Relaxed crystal structures

As2O3 (P21), relaxed in r2SCAN+rVV10:
{"group": "P2_1", "cell": {"a": 8.05, "b": 4.536, "c": 8.888, "beta": 101.79}, "sites": [["As", "2a", 0.0603, 0.0135, 0.1257], ["As", "2a", 0.1342, 0.361, 0.559], ["As", "2a", 0.3647, 1, 0.9466], ["As", "2a", 0.4265, 0.4397, 0.3742], ["O", "2a", -0.0238, 0.891, 0.9303], ["O", "2a", 0.0743, 0.7404, 0.5348], ["O", "2a", 0.2187, 0.319, 0.3859], ["O", "2a", 0.281, -0.0093, 0.1198], ["O", "2a", 0.4552, 0.6157, 0.5605], ["O", "2a", 0.4274, 0.3799, 0.9585]]}

Sm2As4O9 (P-1), relaxed in r2SCAN+rVV10:
{"group": "P-1", "cell": {"a": 6.787, "b": 7.54, "c": 9.428, "alpha": 97.01, "beta": 103.47, "gamma": 104.34}, "sites": [["Sm", "2i", 0.224, 0.0316, 0.4071], ["Sm", "2i", 0.2524, 0.5551, 0.3784], ["As", "2i", 0.1781, 0.2648, 0.0564], ["As", "2i", 0.2476, 0.4226, 0.7176], ["As", "2i", 0.3073, 0.855, 0.7114], ["As", "2i", 0.3229, 0.7373, 0.077], ["O", "2i", 0.005, 0.7237, 0.3244], ["O", "2i", 0.1056, 0.8255, 0.9978], ["O", "2i", 0.1261, 0.9629, 0.6304], ["O", "2i", 0.1321, 0.6063, 0.648], ["O", "2i", 0.1824, 0.5106, 0.11], ["O", "2i", 0.228, 0.2454, 0.242], ["O", "2i", 0.3414, 0.37, 0.561], ["O", "2i", 0.3773, 0.8341, 0.2622], ["O", "2i", 0.4078, 0.8321, 0.5536]]}

PbAs2O4 (P21/c), relaxed in r2SCAN+rVV10:
{"group": "P2_1/c", "cell": {"a": 6.999, "b": 11.772, "c": 6.088, "beta": 113.44}, "sites": [["Pb", "4e", 0.0137, 0.1497, 0.0936], ["As", "4e", 0.2921, 0.0816, 0.7183], ["As", "4e", 0.3819, 0.6442, 1.0009], ["O", "4e", 0.1918, 0.7327, 0.8043], ["O", "4e", 0.1905, 0.196, 0.526], ["O", "4e", 0.2038, 0.53, 0.9922], ["O", "4e", 0.4427, 0.5842, 0.7571]]}

DyAsO4 (I41/amd), relaxed in r2SCAN+rVV10:
{"group": "I4_1/amd", "origin": 2, "cell": {"a": 7.03, "c": 6.275}, "sites": [["Dy", "4a", 0, 0.75, 0.125], ["As", "4b", 0, 0.25, 0.375], ["O", "16h", 0, 0.0679, 0.2004]]}

ZnAs2O4 (P21/c), relaxed in r2SCAN+rVV10:
{"group": "P2_1/c", "cell": {"a": 4.532, "b": 4.989, "c": 17.471, "beta": 91.06}, "sites": [["Zn", "4e", 0.2452, 0.0121, 0.2487], ["As", "4e", 0.0094, 0.7266, 0.0906], ["As", "4e", 0.4926, 0.7175, 0.9068], ["O", "4e", 0.0093, 0.2347, 0.8091], ["O", "4e", 0.1097, 0.6205, 0.9117], ["O", "4e", 0.3915, 0.6295, 0.0836], ["O", "4e", 0.496, 0.2373, 0.6936]]}
